Relaxed structures: TiAl(101) on Ti2N(110) (anti-rutile structure)

The metal film is strained to fit the substrate, and the learned potential PET-MAD placed it. DFT then relaxed the substrate's upper half and the film's two nearest planes, with the rest of the film rigid.

The substrate's slab alone (24 N and 48 Ti atoms), relaxed in r2SCAN+rVV10:
72
Lattice="-6.9649 3.0186 0 -6.9649 -9.0557 0 0 0 29.5817" pbc="T T F"
Ti -10.447 -6.04 5.5
Ti -10.447 -3.021 5.5
Ti -3.482 -3.021 5.5
Ti -3.482 -0.002 5.5
N -6.966 -6.039 6.722
N -6.966 -3.02 6.722
N -6.966 -0.002 6.722
N -0.001 -0.002 6.722
Ti -8.343 -7.548 6.791
Ti -12.555 -4.53 6.793
N -10.449 -4.53 6.791
Ti -8.343 -4.529 6.791
Ti -5.59 -4.53 6.793
N -3.484 -4.53 6.791
Ti -8.343 -1.511 6.791
Ti -5.59 -1.511 6.793
N -3.484 -1.511 6.791
Ti -1.378 -1.511 6.791
Ti -5.59 1.507 6.793
N -3.484 1.507 6.791
Ti -10.448 -6.038 8.202
Ti -10.448 -3.02 8.202
Ti -3.483 -3.02 8.202
Ti -3.483 -0.001 8.202
Ti -6.966 -6.037 8.864
Ti -6.966 -3.019 8.864
Ti -6.966 0 8.864
Ti -0.001 0 8.864
Ti -9.032 -7.546 10.272
N -6.965 -7.546 10.272
N -10.447 -6.037 10.272
Ti -11.863 -4.528 10.272
Ti -9.032 -4.528 10.272
N -6.965 -4.528 10.272
Ti -4.898 -4.528 10.272
N -10.447 -3.019 10.272
N -3.482 -3.019 10.272
Ti -9.032 -1.509 10.272
N -6.965 -1.509 10.272
Ti -4.898 -1.509 10.272
Ti -2.067 -1.509 10.272
N -3.482 0 10.272
N -6.965 1.509 10.272
Ti -4.898 1.509 10.272
Ti -6.965 -6.037 11.679
Ti -6.965 -3.019 11.679
Ti -6.965 0 11.679
Ti 0 0 11.679
Ti -10.448 -6.038 12.34
Ti -10.448 -3.02 12.34
Ti -3.483 -3.02 12.34
Ti -3.483 -0.001 12.34
N -10.447 -4.53 13.75
N -10.447 -1.511 13.75
N -3.482 -1.511 13.75
N -3.482 1.507 13.75
Ti -8.342 -7.548 13.752
N -6.965 -6.039 13.821
Ti -12.553 -4.53 13.752
Ti -8.342 -4.529 13.752
Ti -5.588 -4.53 13.752
N -6.965 -3.02 13.821
Ti -8.342 -1.511 13.752
Ti -5.588 -1.511 13.752
Ti -1.377 -1.511 13.752
N -6.965 -0.002 13.821
Ti -5.588 1.507 13.752
N -6.965 3.017 13.821
Ti -10.447 -6.039 15.042
Ti -10.447 -3.021 15.042
Ti -3.483 -3.021 15.042
Ti -3.483 -0.002 15.042

The strained film alone (24 Al and 24 Ti atoms), relaxed in r2SCAN+rVV10:
48
Lattice="-6.9649 3.0186 0 -6.9649 -9.0557 0 0 0 29.5817" pbc="T T F"
Al -8.428 -7.863 17.263
Al -9.589 -5.347 17.263
Al -4.946 -3.335 17.263
Al -10.75 -2.832 17.263
Al -6.106 -0.819 17.263
Al -7.267 1.696 17.263
Ti -6.667 -5.602 17.381
Ti -12.471 -5.099 17.381
Ti -7.828 -3.086 17.381
Ti -3.185 -1.074 17.381
Ti -8.989 -0.571 17.381
Ti -4.346 1.442 17.381
Ti -6.971 -8.709 19.64
Al -5.231 -6.449 19.616
Ti -8.132 -6.193 19.64
Al -11.035 -5.945 19.616
Ti -3.489 -4.181 19.64
Al -6.392 -3.933 19.616
Ti -9.293 -3.678 19.64
Al -1.748 -1.921 19.616
Ti -4.65 -1.665 19.64
Al -7.553 -1.418 19.616
Al -2.909 0.595 19.616
Ti -5.81 0.85 19.64
Al -6.727 -7.062 21.928
Ti -9.629 -6.811 21.928
Al -12.531 -6.559 21.928
Ti -4.986 -4.798 21.928
Al -7.888 -4.547 21.928
Ti -10.79 -4.295 21.928
Al -3.244 -2.534 21.928
Ti -6.146 -2.283 21.928
Al -9.049 -2.031 21.928
Ti -1.503 -0.27 21.928
Al -4.405 -0.019 21.928
Ti -7.307 0.233 21.928
Al -8.23 -7.713 24.235
Ti -6.488 -5.45 24.235
Al -9.39 -5.198 24.235
Ti -12.292 -4.946 24.235
Al -4.747 -3.186 24.235
Ti -7.649 -2.934 24.235
Al -10.551 -2.683 24.235
Ti -3.006 -0.922 24.235
Al -5.908 -0.67 24.235
Ti -8.81 -0.419 24.235
Ti -4.167 1.594 24.235
Al -7.069 1.845 24.235
